Relaxed structures from a DFT study of atomic Cl adsorbed on α-quartz SiO2(0001) with 9.7 F per nm²

They can include metastable forms and reference structures, such as a clean host or a free molecule. Learned potentials proposed many of the starting structures, and made any amorphous part.

A slab (ClF14H14O70Si35, net moment 1 μB), relaxed in r2SCAN+rVV10 with the first 56 atoms held:
134
Lattice="12.8783 0 0 -6.4392 11.153 0 0 0 27" pbc="T T F"
O 4.898 0.035 5
H 0.004 0.703 5.009
O 0.299 1.628 5
H 8.283 2.296 5.009
O 8.578 3.221 5
H 3.683 3.89 5.009
O 3.978 4.815 5
H -0.916 5.483 5.009
O -0.621 6.408 5
H 7.363 7.076 5.009
O 7.658 8.001 5
H 2.764 8.669 5.009
O 3.058 9.595 5
H -1.836 10.263 5.009
H 6.634 0.006 5.192
H 2.035 1.599 5.192
H 10.314 3.192 5.192
H 5.714 4.786 5.192
H 1.115 6.379 5.192
H -3.485 7.972 5.192
H 4.794 9.565 5.192
O 7.541 0.274 5.441
O 2.942 1.867 5.441
O -1.658 3.46 5.441
O 6.621 5.053 5.441
O 2.022 6.647 5.441
O -2.578 8.24 5.441
O 5.701 9.833 5.441
Si 4.106 0.968 6.098
Si -0.493 2.562 6.098
Si 7.786 4.155 6.098
Si 3.187 5.748 6.098
Si -1.413 7.341 6.098
Si 6.866 8.935 6.098
Si 2.267 10.528 6.098
O 9.677 0.513 6.697
O 5.077 2.107 6.697
O 0.478 3.7 6.697
O 8.757 5.293 6.697
O 4.157 6.887 6.697
O -0.442 8.48 6.697
O -5.042 10.073 6.697
O -0.869 1.538 7.291
O 7.41 3.131 7.291
O 2.81 4.724 7.291
O -1.789 6.317 7.291
O 6.49 7.911 7.291
O 1.891 9.504 7.291
O -2.709 11.097 7.291
Si 10.744 0.739 7.89
Si 6.144 2.333 7.89
Si 1.545 3.926 7.89
Si -3.054 5.519 7.89
Si 5.224 7.113 7.89
Si 0.625 8.706 7.89
Si -3.974 10.299 7.89
O 6.641 0.922 8.491
O 2.039 2.514 8.491
O 10.32 4.108 8.492
O 5.721 5.701 8.487
O 1.12 7.294 8.491
O -3.479 8.888 8.49
O 4.801 10.48 8.49
O 10.048 1.575 9.087
O 5.442 3.168 9.084
O 0.846 4.762 9.086
O 9.127 6.356 9.085
O 4.527 7.948 9.087
O -0.073 9.542 9.085
O -4.674 11.136 9.086
Si 1.714 1.478 9.688
Si 9.992 3.07 9.688
Si 5.392 4.664 9.683
Si 0.792 6.257 9.688
Si -3.803 7.851 9.687
Si 4.475 9.444 9.687
Si -0.125 11.037 9.687
O 4.848 0.149 10.301
O 0.251 1.746 10.309
O 8.524 3.331 10.298
O 3.925 4.933 10.294
O -0.672 6.522 10.305
O 7.609 8.115 10.303
O 3.009 9.709 10.302
O 7.402 0.075 10.867
O 2.805 1.671 10.865
O -1.799 3.263 10.87
O 6.478 4.852 10.864
O 1.881 6.449 10.867
O -2.713 8.048 10.864
O 5.565 9.636 10.866
Si 4.113 0.966 11.487
Si -0.492 2.559 11.494
Si 7.789 4.15 11.484
Si 3.192 5.747 11.483
Si -1.412 7.336 11.492
Si 6.872 8.931 11.489
Si 2.271 10.522 11.489
O 9.684 0.502 12.099
O 5.087 2.099 12.095
O 0.481 3.691 12.111
O 8.764 5.285 12.082
O 4.167 6.877 12.095
O -0.434 8.462 12.109
O -5.03 10.063 12.099
O -0.873 1.548 12.691
O 7.41 3.141 12.685
O 2.817 4.728 12.678
O -1.804 6.323 12.681
O 6.49 7.92 12.686
O 1.891 9.509 12.684
O -2.707 11.109 12.685
Si 10.804 0.648 13.247
Si 6.209 2.244 13.242
Si 1.623 3.825 13.236
Si -3.013 5.443 13.25
Si 5.289 7.022 13.242
Si 0.694 8.609 13.249
Si -3.908 10.21 13.244
F 6.776 0.831 13.638
F 2.189 2.411 13.624
F 5.855 5.608 13.637
F 1.275 7.198 13.635
F -3.337 8.8 13.642
F 4.936 10.389 13.64
F 10.416 4.031 13.669
F 10.177 1.272 14.534
F 5.581 2.87 14.528
F 1.023 4.444 14.545
F 9.189 6.093 14.5
F 4.661 7.647 14.528
F 0.079 9.242 14.538
F -4.534 10.838 14.53
Cl -0.816 6.116 15.947

A slab (ClF14H14O70Si35, net moment 1 μB), relaxed in r2SCAN+rVV10 with the first 56 atoms held:
134
Lattice="12.8783 0 0 -6.4392 11.153 0 0 0 27" pbc="T T F"
O 4.898 0.035 5
H 0.004 0.703 5.009
O 0.299 1.628 5
H 8.283 2.296 5.009
O 8.578 3.221 5
H 3.683 3.89 5.009
O 3.978 4.815 5
H -0.916 5.483 5.009
O -0.621 6.408 5
H 7.363 7.076 5.009
O 7.658 8.001 5
H 2.764 8.669 5.009
O 3.058 9.595 5
H -1.836 10.263 5.009
H 6.634 0.006 5.192
H 2.035 1.599 5.192
H 10.314 3.192 5.192
H 5.714 4.786 5.192
H 1.115 6.379 5.192
H -3.485 7.972 5.192
H 4.794 9.565 5.192
O 7.541 0.274 5.441
O 2.942 1.867 5.441
O -1.658 3.46 5.441
O 6.621 5.053 5.441
O 2.022 6.647 5.441
O -2.578 8.24 5.441
O 5.701 9.833 5.441
Si 4.106 0.968 6.098
Si -0.493 2.562 6.098
Si 7.786 4.155 6.098
Si 3.187 5.748 6.098
Si -1.413 7.341 6.098
Si 6.866 8.935 6.098
Si 2.267 10.528 6.098
O 9.677 0.513 6.697
O 5.077 2.107 6.697
O 0.478 3.7 6.697
O 8.757 5.293 6.697
O 4.157 6.887 6.697
O -0.442 8.48 6.697
O -5.042 10.073 6.697
O -0.869 1.538 7.291
O 7.41 3.131 7.291
O 2.81 4.724 7.291
O -1.789 6.317 7.291
O 6.49 7.911 7.291
O 1.891 9.504 7.291
O -2.709 11.097 7.291
Si 10.744 0.739 7.89
Si 6.144 2.333 7.89
Si 1.545 3.926 7.89
Si -3.054 5.519 7.89
Si 5.224 7.113 7.89
Si 0.625 8.706 7.89
Si -3.974 10.299 7.89
O 6.642 0.921 8.488
O 2.04 2.514 8.491
O 10.32 4.108 8.49
O 5.72 5.701 8.49
O 1.122 7.295 8.491
O -3.48 8.887 8.491
O 4.801 10.481 8.492
O 10.046 1.576 9.085
O 5.447 3.169 9.086
O 0.847 4.762 9.085
O 9.125 6.356 9.086
O 4.528 7.949 9.087
O -0.076 9.541 9.084
O -4.673 11.135 9.086
Si 1.712 1.478 9.687
Si 9.995 3.071 9.687
Si 5.395 4.664 9.687
Si 0.795 6.257 9.687
Si -3.805 7.851 9.688
Si 4.473 9.444 9.688
Si -0.126 11.037 9.683
O 4.845 0.153 10.293
O 0.248 1.742 10.304
O 8.529 3.335 10.303
O 3.929 4.929 10.302
O -0.672 6.522 10.301
O 7.609 8.119 10.308
O 3.005 9.705 10.299
O 7.398 0.073 10.865
O 2.801 1.669 10.867
O -1.794 3.267 10.865
O 6.484 4.857 10.866
O 1.883 6.447 10.867
O -2.715 8.044 10.865
O 5.56 9.636 10.87
Si 4.112 0.967 11.483
Si -0.492 2.555 11.492
Si 7.791 4.152 11.489
Si 3.19 5.742 11.49
Si -1.407 7.338 11.488
Si 6.867 8.932 11.494
Si 2.269 10.523 11.485
O 9.683 0.504 12.085
O 5.087 2.097 12.094
O 0.486 3.682 12.108
O 8.767 5.284 12.098
O 4.164 6.875 12.1
O -0.432 8.471 12.095
O -5.037 10.064 12.111
O -0.883 1.541 12.681
O 7.409 3.141 12.687
O 2.81 4.728 12.684
O -1.788 6.328 12.685
O 6.485 7.921 12.691
O 1.891 9.514 12.685
O -2.701 11.101 12.677
Si 6.208 2.243 13.242
Si 1.613 3.829 13.25
Si -2.989 5.43 13.244
Si 5.284 7.021 13.247
Si 0.69 8.616 13.242
Si -3.896 10.198 13.236
Si 10.787 0.663 13.251
F 6.774 0.829 13.637
F 2.193 2.417 13.636
F 10.46 4.019 13.642
F 5.855 5.609 13.641
F 1.256 7.203 13.639
F -3.33 8.783 13.625
F 4.898 10.403 13.669
F 10.113 1.313 14.502
F 5.579 2.867 14.528
F 0.998 4.461 14.537
F 9.264 6.058 14.53
F 4.658 7.647 14.534
F 0.061 9.242 14.528
F -4.495 10.818 14.544
Cl 0.1 1.323 15.95

A slab (ClF14H14O70Si35, net moment 1 μB), relaxed in r2SCAN+rVV10 with the first 56 atoms held:
134
Lattice="12.8783 0 0 -6.4392 11.153 0 0 0 27" pbc="T T F"
O 4.898 0.035 5
H 0.004 0.703 5.009
O 0.299 1.628 5
H 8.283 2.296 5.009
O 8.578 3.221 5
H 3.683 3.89 5.009
O 3.978 4.815 5
H -0.916 5.483 5.009
O -0.621 6.408 5
H 7.363 7.076 5.009
O 7.658 8.001 5
H 2.764 8.669 5.009
O 3.058 9.595 5
H -1.836 10.263 5.009
H 6.634 0.006 5.192
H 2.035 1.599 5.192
H 10.314 3.192 5.192
H 5.714 4.786 5.192
H 1.115 6.379 5.192
H -3.485 7.972 5.192
H 4.794 9.565 5.192
O 7.541 0.274 5.441
O 2.942 1.867 5.441
O -1.658 3.46 5.441
O 6.621 5.053 5.441
O 2.022 6.647 5.441
O -2.578 8.24 5.441
O 5.701 9.833 5.441
Si 4.106 0.968 6.098
Si -0.493 2.562 6.098
Si 7.786 4.155 6.098
Si 3.187 5.748 6.098
Si -1.413 7.341 6.098
Si 6.866 8.935 6.098
Si 2.267 10.528 6.098
O 9.677 0.513 6.697
O 5.077 2.107 6.697
O 0.478 3.7 6.697
O 8.757 5.293 6.697
O 4.157 6.887 6.697
O -0.442 8.48 6.697
O -5.042 10.073 6.697
O -0.869 1.538 7.291
O 7.41 3.131 7.291
O 2.81 4.724 7.291
O -1.789 6.317 7.291
O 6.49 7.911 7.291
O 1.891 9.504 7.291
O -2.709 11.097 7.291
Si 10.744 0.739 7.89
Si 6.144 2.333 7.89
Si 1.545 3.926 7.89
Si -3.054 5.519 7.89
Si 5.224 7.113 7.89
Si 0.625 8.706 7.89
Si -3.974 10.299 7.89
O 6.639 0.921 8.491
O 2.04 2.515 8.49
O 10.32 4.107 8.49
O 5.721 5.702 8.491
O 1.119 7.294 8.491
O -3.478 8.888 8.492
O 4.803 10.48 8.488
O 10.046 1.575 9.086
O 5.446 3.169 9.085
O 0.845 4.763 9.086
O 9.128 6.355 9.087
O 4.522 7.948 9.084
O -0.073 9.542 9.086
O -4.672 11.136 9.085
Si 1.716 1.478 9.687
Si 9.994 3.07 9.687
Si 5.394 4.664 9.687
Si 0.794 6.258 9.688
Si -3.806 7.85 9.688
Si 4.473 9.443 9.683
Si -0.127 11.038 9.687
O 4.847 0.149 10.304
O 0.25 1.742 10.303
O 8.528 3.335 10.301
O 3.928 4.929 10.301
O -0.669 6.526 10.309
O 7.604 8.11 10.298
O 3.006 9.713 10.294
O 7.401 0.077 10.867
O 2.806 1.675 10.864
O -1.795 3.263 10.866
O 6.483 4.855 10.866
O 1.885 6.451 10.865
O -2.719 8.043 10.87
O 5.558 9.632 10.864
Si 4.108 0.963 11.492
Si -0.487 2.558 11.489
Si 7.79 4.149 11.489
Si 3.192 5.745 11.488
Si -1.412 7.339 11.494
Si 6.869 8.929 11.485
Si 2.273 10.527 11.483
O 9.687 0.504 12.095
O 5.085 2.089 12.109
O 0.488 3.69 12.098
O 8.764 5.282 12.098
O 4.167 6.878 12.095
O -0.438 8.471 12.111
O -5.035 10.064 12.083
O -0.869 1.548 12.687
O 7.41 3.135 12.684
O 2.812 4.735 12.685
O -1.793 6.329 12.691
O 6.491 7.92 12.685
O 1.897 9.509 12.678
O -2.723 11.102 12.681
Si 10.808 0.649 13.242
Si 6.212 2.236 13.249
Si 1.611 3.837 13.244
Si -2.994 5.428 13.247
Si 5.289 7.023 13.242
Si 0.703 8.606 13.237
Si -3.932 10.223 13.25
F 6.793 0.825 13.636
F 2.181 2.427 13.642
F 10.455 4.016 13.64
F 5.856 5.61 13.638
F 1.269 7.191 13.625
F 4.935 10.389 13.637
F -3.381 8.811 13.669
F 10.18 1.274 14.528
F 5.598 2.869 14.537
F 0.985 4.465 14.53
F 9.257 6.052 14.533
F 4.661 7.65 14.528
F 0.103 9.225 14.545
F -4.608 10.873 14.5
Cl -1.733 10.906 15.946

A slab (ClF14H14O70Si35, net moment 1 μB), relaxed in r2SCAN+rVV10 with the first 56 atoms held:
134
Lattice="12.8783 0 0 -6.4392 11.153 0 0 0 27" pbc="T T F"
O 4.9 0.04 5
H 0 0.7 5.01
O 0.3 1.63 5
H 8.28 2.3 5.01
O 8.58 3.22 5
H 3.68 3.89 5.01
O 3.98 4.82 5
H -0.92 5.48 5.01
O -0.62 6.41 5
H 7.36 7.08 5.01
O 7.66 8 5
H 2.76 8.67 5.01
O 3.06 9.6 5
H -1.84 10.26 5.01
H 6.63 0.01 5.19
H 2.04 1.6 5.19
H 10.31 3.19 5.19
H 5.71 4.79 5.19
H 1.12 6.38 5.19
H -3.48 7.97 5.19
H 4.79 9.56 5.19
O 7.54 0.27 5.44
O 2.94 1.87 5.44
O -1.66 3.46 5.44
O 6.62 5.05 5.44
O 2.02 6.65 5.44
O -2.58 8.24 5.44
O 5.7 9.83 5.44
Si 4.11 0.97 6.1
Si -0.49 2.56 6.1
Si 7.79 4.16 6.1
Si 3.19 5.75 6.1
Si -1.41 7.34 6.1
Si 6.87 8.94 6.1
Si 2.27 10.53 6.1
O 9.68 0.51 6.7
O 5.08 2.11 6.7
O 0.48 3.7 6.7
O 8.76 5.29 6.7
O 4.16 6.89 6.7
O -0.44 8.48 6.7
O -5.04 10.07 6.7
O -0.87 1.54 7.29
O 7.41 3.13 7.29
O 2.81 4.72 7.29
O -1.79 6.32 7.29
O 6.49 7.91 7.29
O 1.89 9.5 7.29
O -2.71 11.1 7.29
Si 10.74 0.74 7.89
Si 6.14 2.33 7.89
Si 1.54 3.93 7.89
Si -3.05 5.52 7.89
Si 5.22 7.11 7.89
Si 0.62 8.71 7.89
Si -3.97 10.3 7.89
O 6.638 0.919 8.489
O 2.037 2.519 8.494
O 10.324 4.11 8.493
O 5.715 5.698 8.491
O 1.119 7.299 8.491
O -3.473 8.89 8.492
O 4.799 10.483 8.492
O 10.041 1.579 9.084
O 5.446 3.166 9.089
O 0.839 4.766 9.083
O 9.129 6.357 9.085
O 4.525 7.949 9.086
O -0.077 9.544 9.087
O -4.67 11.137 9.084
Si 1.713 1.478 9.687
Si 9.994 3.073 9.688
Si 5.39 4.662 9.688
Si 0.791 6.261 9.685
Si -3.805 7.852 9.687
Si 4.475 9.444 9.687
Si -0.127 11.039 9.689
O 4.847 0.152 10.304
O 0.246 1.738 10.302
O 8.53 3.344 10.307
O 3.922 4.922 10.3
O -0.676 6.527 10.298
O 7.607 8.117 10.301
O 3.009 9.709 10.304
O 7.403 0.078 10.866
O 2.8 1.669 10.868
O -1.795 3.262 10.867
O 6.479 4.857 10.869
O 1.878 6.446 10.866
O -2.72 8.044 10.87
O 5.565 9.641 10.864
Si 4.107 0.964 11.492
Si -0.488 2.556 11.489
Si 7.786 4.154 11.493
Si 3.188 5.743 11.485
Si -1.409 7.341 11.487
Si 6.868 8.928 11.49
Si 2.272 10.525 11.49
O 9.686 0.504 12.099
O 5.081 2.098 12.102
O 0.489 3.689 12.095
O 8.757 5.287 12.113
O 4.164 6.877 12.083
O -0.435 8.472 12.098
O -5.033 10.054 12.108
O -0.868 1.548 12.688
O 7.405 3.141 12.689
O 2.809 4.735 12.687
O -1.785 6.323 12.681
O 6.477 7.914 12.678
O 1.889 9.515 12.687
O -2.711 11.104 12.686
Si 10.809 0.65 13.245
Si 6.204 2.243 13.247
Si 1.609 3.836 13.243
Si -2.979 5.419 13.239
Si 5.268 7.035 13.248
Si 0.688 8.617 13.245
Si -3.908 10.202 13.25
F 6.773 0.83 13.64
F 2.177 2.425 13.641
F 10.466 4.003 13.623
F 1.254 7.203 13.639
F -3.325 8.792 13.637
F 4.939 10.392 13.643
F 5.819 5.623 13.666
F 10.182 1.277 14.532
F 5.58 2.869 14.535
F 0.978 4.463 14.528
F 9.301 6.035 14.549
F 4.594 7.685 14.499
F 0.062 9.242 14.531
F -4.525 10.834 14.538
Cl 7.465 7.707 15.952
